Relaxed structures from a DFT study of MoO2F adsorbed on Mo(110) precovered with 10.7 O per nm²

They can include metastable forms and reference structures, such as a clean host or a free molecule. Learned potentials proposed many of the starting structures, and made any amorphous part.

A slab (FMo65O14), relaxed in rev-vdW-DF2 with the first 32 atoms held:
80
Lattice="10.9074 0 0 -3.6358 10.2836 0 0 0 22.5" pbc="T T F"
Mo 0 0 6
Mo 2.727 0 6
Mo 5.454 0 6
Mo 8.181 0 6
Mo -0.909 2.571 6
Mo 1.818 2.571 6
Mo 4.545 2.571 6
Mo 7.272 2.571 6
Mo -1.818 5.142 6
Mo 0.909 5.142 6
Mo 3.636 5.142 6
Mo 6.363 5.142 6
Mo -2.727 7.713 6
Mo 0 7.713 6
Mo 2.727 7.713 6
Mo 5.454 7.713 6
Mo 0.909 1.285 8.226
Mo 3.636 1.285 8.226
Mo 6.363 1.285 8.226
Mo 9.089 1.285 8.226
Mo 0 3.856 8.226
Mo 2.727 3.856 8.226
Mo 5.454 3.856 8.226
Mo 8.181 3.856 8.226
Mo -0.909 6.427 8.226
Mo 1.818 6.427 8.226
Mo 4.545 6.427 8.226
Mo 7.272 6.427 8.226
Mo -1.818 8.998 8.226
Mo 0.909 8.998 8.226
Mo 3.636 8.998 8.226
Mo 6.363 8.998 8.226
Mo 2.684 0.003 10.448
Mo 4.599 2.571 10.447
Mo 6.445 5.149 10.447
Mo 2.725 7.709 10.443
Mo 8.18 7.699 10.417
Mo 5.407 0.019 10.505
Mo 8.143 0.012 10.471
Mo 10.858 0.01 10.484
Mo 1.871 2.538 10.478
Mo 7.335 2.54 10.501
Mo -0.837 2.558 10.47
Mo -1.731 5.139 10.471
Mo 0.991 5.137 10.477
Mo 3.713 5.145 10.46
Mo 0.015 7.703 10.466
Mo 5.453 7.71 10.466
Mo -1.951 8.833 12.541
Mo 5.869 3.895 12.639
Mo 6.274 8.907 12.647
Mo 0.423 3.815 12.689
Mo 3.131 3.854 12.651
Mo 8.623 3.857 12.703
Mo 7.422 6.334 12.699
Mo 1.957 6.355 12.746
Mo 4.679 6.368 12.729
Mo 0.791 8.895 12.663
Mo 3.518 8.877 12.666
Mo 3.302 1.16 12.763
Mo 8.781 1.19 12.817
Mo -0.743 6.354 12.761
Mo 0.565 1.146 12.864
Mo 5.976 1.272 12.88
O 4.588 2.527 13.68
O 10.011 2.502 13.743
O 1.863 2.615 13.695
O 7.24 2.755 13.731
O 7.361 0.226 13.843
O 7.58 8.028 13.849
O 0.583 5.408 13.946
O 3.318 5.431 13.923
O 8.763 5.44 13.93
O 6.031 5.459 13.919
O 2.113 8.037 13.908
O 4.911 8.052 13.868
O -0.63 8.166 14.059
O 0.978 0.384 14.849
Mo -1.021 9.986 14.806
F 3.95 0.076 16.059

A slab (FMo65O14), relaxed in rev-vdW-DF2 with the first 32 atoms held:
80
Lattice="10.9074 0 0 -3.6358 10.2836 0 0 0 22.5" pbc="T T F"
Mo 0 0 6
Mo 2.727 0 6
Mo 5.454 0 6
Mo 8.181 0 6
Mo -0.909 2.571 6
Mo 1.818 2.571 6
Mo 4.545 2.571 6
Mo 7.272 2.571 6
Mo -1.818 5.142 6
Mo 0.909 5.142 6
Mo 3.636 5.142 6
Mo 6.363 5.142 6
Mo -2.727 7.713 6
Mo 0 7.713 6
Mo 2.727 7.713 6
Mo 5.454 7.713 6
Mo 0.909 1.285 8.226
Mo 3.636 1.285 8.226
Mo 6.363 1.285 8.226
Mo 9.089 1.285 8.226
Mo 0 3.856 8.226
Mo 2.727 3.856 8.226
Mo 5.454 3.856 8.226
Mo 8.181 3.856 8.226
Mo -0.909 6.427 8.226
Mo 1.818 6.427 8.226
Mo 4.545 6.427 8.226
Mo 7.272 6.427 8.226
Mo -1.818 8.998 8.226
Mo 0.909 8.998 8.226
Mo 3.636 8.998 8.226
Mo 6.363 8.998 8.226
Mo -1.737 5.142 10.442
Mo -0.001 7.702 10.422
Mo 8.143 0.019 10.532
Mo 10.868 0.005 10.47
Mo -0.84 2.541 10.496
Mo 4.585 2.544 10.468
Mo 1.878 2.562 10.453
Mo 7.333 2.555 10.464
Mo 0.991 5.141 10.469
Mo 3.713 5.134 10.469
Mo 6.439 5.14 10.454
Mo -2.723 7.711 10.472
Mo 2.723 7.71 10.455
Mo 5.449 7.708 10.458
Mo -0.953 10.281 10.456
Mo 1.79 10.278 10.469
Mo 5.832 3.857 12.634
Mo 8.608 3.885 12.627
Mo 3.296 1.172 12.72
Mo 3.139 3.831 12.684
Mo 0.443 3.864 12.696
Mo -0.747 6.353 12.699
Mo 1.995 6.366 12.745
Mo 4.691 6.357 12.739
Mo 7.422 6.352 12.722
Mo -1.893 8.905 12.661
Mo 0.773 8.909 12.672
Mo 3.58 8.868 12.703
Mo 6.287 8.858 12.677
Mo 0.541 1.188 12.816
Mo 6.015 1.199 12.754
Mo 8.673 1.262 12.948
O 1.838 2.455 13.696
O 4.546 2.579 13.694
O 7.275 2.648 13.672
O -0.921 2.716 13.733
O 10.084 0.197 13.878
O 0.598 5.447 13.919
O 3.31 5.414 13.939
O 6.05 5.418 13.913
O 8.777 5.45 13.909
O -0.598 8.013 13.899
O 4.897 7.989 13.933
O 7.66 8.027 13.88
O 2.11 8.085 14.092
O 7.187 0.13 14.18
Mo 1.739 9.915 14.776
F 4.339 0.241 16.189

A slab (FMo65O14), relaxed in rev-vdW-DF2 with the first 32 atoms held:
80
Lattice="10.9074 0 0 -3.6358 10.2836 0 0 0 22.5" pbc="T T F"
Mo 0 0 6
Mo 2.727 0 6
Mo 5.454 0 6
Mo 8.181 0 6
Mo -0.909 2.571 6
Mo 1.818 2.571 6
Mo 4.545 2.571 6
Mo 7.272 2.571 6
Mo -1.818 5.142 6
Mo 0.909 5.142 6
Mo 3.636 5.142 6
Mo 6.363 5.142 6
Mo -2.727 7.713 6
Mo 0 7.713 6
Mo 2.727 7.713 6
Mo 5.454 7.713 6
Mo 0.909 1.285 8.226
Mo 3.636 1.285 8.226
Mo 6.363 1.285 8.226
Mo 9.089 1.285 8.226
Mo 0 3.856 8.226
Mo 2.727 3.856 8.226
Mo 5.454 3.856 8.226
Mo 8.181 3.856 8.226
Mo -0.909 6.427 8.226
Mo 1.818 6.427 8.226
Mo 4.545 6.427 8.226
Mo 7.272 6.427 8.226
Mo -1.818 8.998 8.226
Mo 0.909 8.998 8.226
Mo 3.636 8.998 8.226
Mo 6.363 8.998 8.226
Mo 7.301 2.577 10.438
Mo 0.004 7.683 10.438
Mo 2.751 7.696 10.445
Mo 5.479 7.695 10.438
Mo 4.569 10.267 10.445
Mo 1.858 2.543 10.502
Mo 4.584 2.538 10.495
Mo -0.882 2.553 10.488
Mo -1.805 5.133 10.48
Mo 0.935 5.122 10.488
Mo 3.667 5.128 10.48
Mo 6.382 5.134 10.468
Mo -2.713 7.697 10.468
Mo -3.613 10.259 10.48
Mo -0.865 10.258 10.495
Mo 1.854 10.258 10.461
Mo 6.542 1.277 12.638
Mo 0.977 8.832 12.638
Mo 1.06 1.227 12.736
Mo 9.238 1.29 12.684
Mo 2.833 3.734 12.736
Mo 5.547 3.783 12.706
Mo 8.276 3.837 12.709
Mo -0.859 6.344 12.709
Mo 1.863 6.286 12.685
Mo 4.564 6.37 12.664
Mo 7.275 6.425 12.745
Mo -1.718 8.934 12.706
Mo 3.767 8.905 12.663
Mo 6.423 8.999 12.664
Mo 3.848 1.135 12.848
Mo 0.1 3.786 12.753
O 2.365 0.279 13.925
O 10.472 0.315 13.874
O 4.161 2.819 13.925
O 1.421 2.852 13.935
O 6.852 2.867 13.886
O 9.583 2.891 13.909
O 0.469 5.427 13.909
O 3.194 5.447 13.875
O 5.864 5.482 13.875
O 8.619 5.475 13.902
O -0.419 8.01 13.886
O 7.694 8.07 13.875
O 7.513 0.168 14.153
O 2.345 8.285 14.152
Mo 2.003 10.152 14.672
F 4.798 0.463 16.204

A slab (FMo65O14), relaxed in rev-vdW-DF2 with the first 32 atoms held:
80
Lattice="10.9074 0 0 -3.6358 10.2836 0 0 0 22.5" pbc="T T F"
Mo 0 0 6
Mo 2.727 0 6
Mo 5.454 0 6
Mo 8.181 0 6
Mo -0.909 2.571 6
Mo 1.818 2.571 6
Mo 4.545 2.571 6
Mo 7.272 2.571 6
Mo -1.818 5.142 6
Mo 0.909 5.142 6
Mo 3.636 5.142 6
Mo 6.363 5.142 6
Mo -2.727 7.713 6
Mo 0 7.713 6
Mo 2.727 7.713 6
Mo 5.454 7.713 6
Mo 0.909 1.285 8.226
Mo 3.636 1.285 8.226
Mo 6.363 1.285 8.226
Mo 9.089 1.285 8.226
Mo 0 3.856 8.226
Mo 2.727 3.856 8.226
Mo 5.454 3.856 8.226
Mo 8.181 3.856 8.226
Mo -0.909 6.427 8.226
Mo 1.818 6.427 8.226
Mo 4.545 6.427 8.226
Mo 7.272 6.427 8.226
Mo -1.818 8.998 8.226
Mo 0.909 8.998 8.226
Mo 3.636 8.998 8.226
Mo 6.363 8.998 8.226
Mo 7.297 2.578 10.441
Mo 0.003 7.673 10.401
Mo 2.763 7.688 10.439
Mo -0.876 2.55 10.488
Mo 1.862 2.549 10.499
Mo 4.58 2.538 10.497
Mo -1.798 5.133 10.479
Mo 0.943 5.118 10.479
Mo 3.661 5.13 10.482
Mo 6.372 5.141 10.478
Mo -2.722 7.708 10.469
Mo 5.471 7.703 10.477
Mo -3.592 10.254 10.482
Mo -0.882 10.27 10.472
Mo 1.844 10.275 10.456
Mo 4.574 10.264 10.468
Mo 0.928 8.864 12.481
Mo -0.871 6.323 12.638
Mo 1.07 1.216 12.727
Mo 6.528 1.29 12.659
Mo 9.267 1.282 12.659
Mo 0.113 3.782 12.741
Mo 2.841 3.77 12.735
Mo 5.556 3.813 12.719
Mo 8.268 3.804 12.711
Mo 1.834 6.361 12.728
Mo 4.574 6.394 12.747
Mo 7.332 6.378 12.714
Mo -1.694 8.9 12.729
Mo 3.708 8.968 12.688
Mo 6.394 8.961 12.748
Mo 3.831 1.152 12.885
O 2.354 0.237 13.934
O 10.486 0.316 13.877
O 1.419 2.849 13.919
O 4.169 2.848 13.935
O 6.867 2.873 13.901
O 9.587 2.869 13.894
O 0.426 5.466 13.893
O 3.157 5.455 13.905
O 5.915 5.455 13.896
O 8.672 5.46 13.878
O 4.99 8.037 13.912
O 7.796 8.018 13.879
O 2.079 8.24 14.08
O 7.249 0.135 14.266
Mo 1.769 10.093 14.675
F 4.547 0.368 16.209

A slab (Mo64O12), relaxed in rev-vdW-DF2 with the first 32 atoms held:
76
Lattice="10.9074 0 0 -3.6358 10.2836 0 0 0 22.5" pbc="T T F"
Mo 0 0 6
Mo 2.727 0 6
Mo 5.454 0 6
Mo 8.181 0 6
Mo -0.909 2.571 6
Mo 1.818 2.571 6
Mo 4.545 2.571 6
Mo 7.272 2.571 6
Mo -1.818 5.142 6
Mo 0.909 5.142 6
Mo 3.636 5.142 6
Mo 6.363 5.142 6
Mo -2.727 7.713 6
Mo 0 7.713 6
Mo 2.727 7.713 6
Mo 5.454 7.713 6
Mo 0.909 1.285 8.226
Mo 3.636 1.285 8.226
Mo 6.363 1.285 8.226
Mo 9.089 1.285 8.226
Mo 0 3.856 8.226
Mo 2.727 3.856 8.226
Mo 5.454 3.856 8.226
Mo 8.181 3.856 8.226
Mo -0.909 6.427 8.226
Mo 1.818 6.427 8.226
Mo 4.545 6.427 8.226
Mo 7.272 6.427 8.226
Mo -1.818 8.998 8.226
Mo 0.909 8.998 8.226
Mo 3.636 8.998 8.226
Mo 6.363 8.998 8.226
Mo 0.006 7.715 10.448
Mo 2.768 7.698 10.428
Mo 1.81 10.279 10.446
Mo 4.563 10.26 10.449
Mo -0.88 2.547 10.494
Mo 1.864 2.549 10.488
Mo 4.556 2.557 10.484
Mo 7.282 2.555 10.464
Mo -1.809 5.129 10.481
Mo 0.932 5.138 10.482
Mo 3.657 5.135 10.479
Mo 6.364 5.14 10.477
Mo 5.476 7.693 10.458
Mo 8.176 7.714 10.471
Mo -3.597 10.247 10.473
Mo -0.89 10.263 10.47
Mo 6.533 1.287 12.628
Mo 9.221 1.278 12.648
Mo -0.921 6.343 12.64
Mo 1.002 8.929 12.556
Mo 3.632 9.017 12.573
Mo 1.086 1.232 12.706
Mo 0.104 3.754 12.734
Mo 2.827 3.793 12.719
Mo 5.561 3.847 12.72
Mo 8.259 3.824 12.741
Mo 1.77 6.376 12.67
Mo 7.268 6.356 12.72
Mo 6.371 8.986 12.724
Mo 3.802 1.246 12.804
Mo 4.497 6.422 12.75
Mo -1.759 8.818 12.792
O 10.544 0.347 13.843
O -0.344 9.855 13.818
O 1.435 2.823 13.911
O 4.17 2.83 13.909
O 6.865 2.824 13.888
O 9.572 2.849 13.896
O 0.384 5.45 13.858
O 3.077 5.483 13.886
O 5.838 5.482 13.922
O 8.629 5.469 13.897
O 7.723 8.028 13.903
O 4.865 8.143 13.853
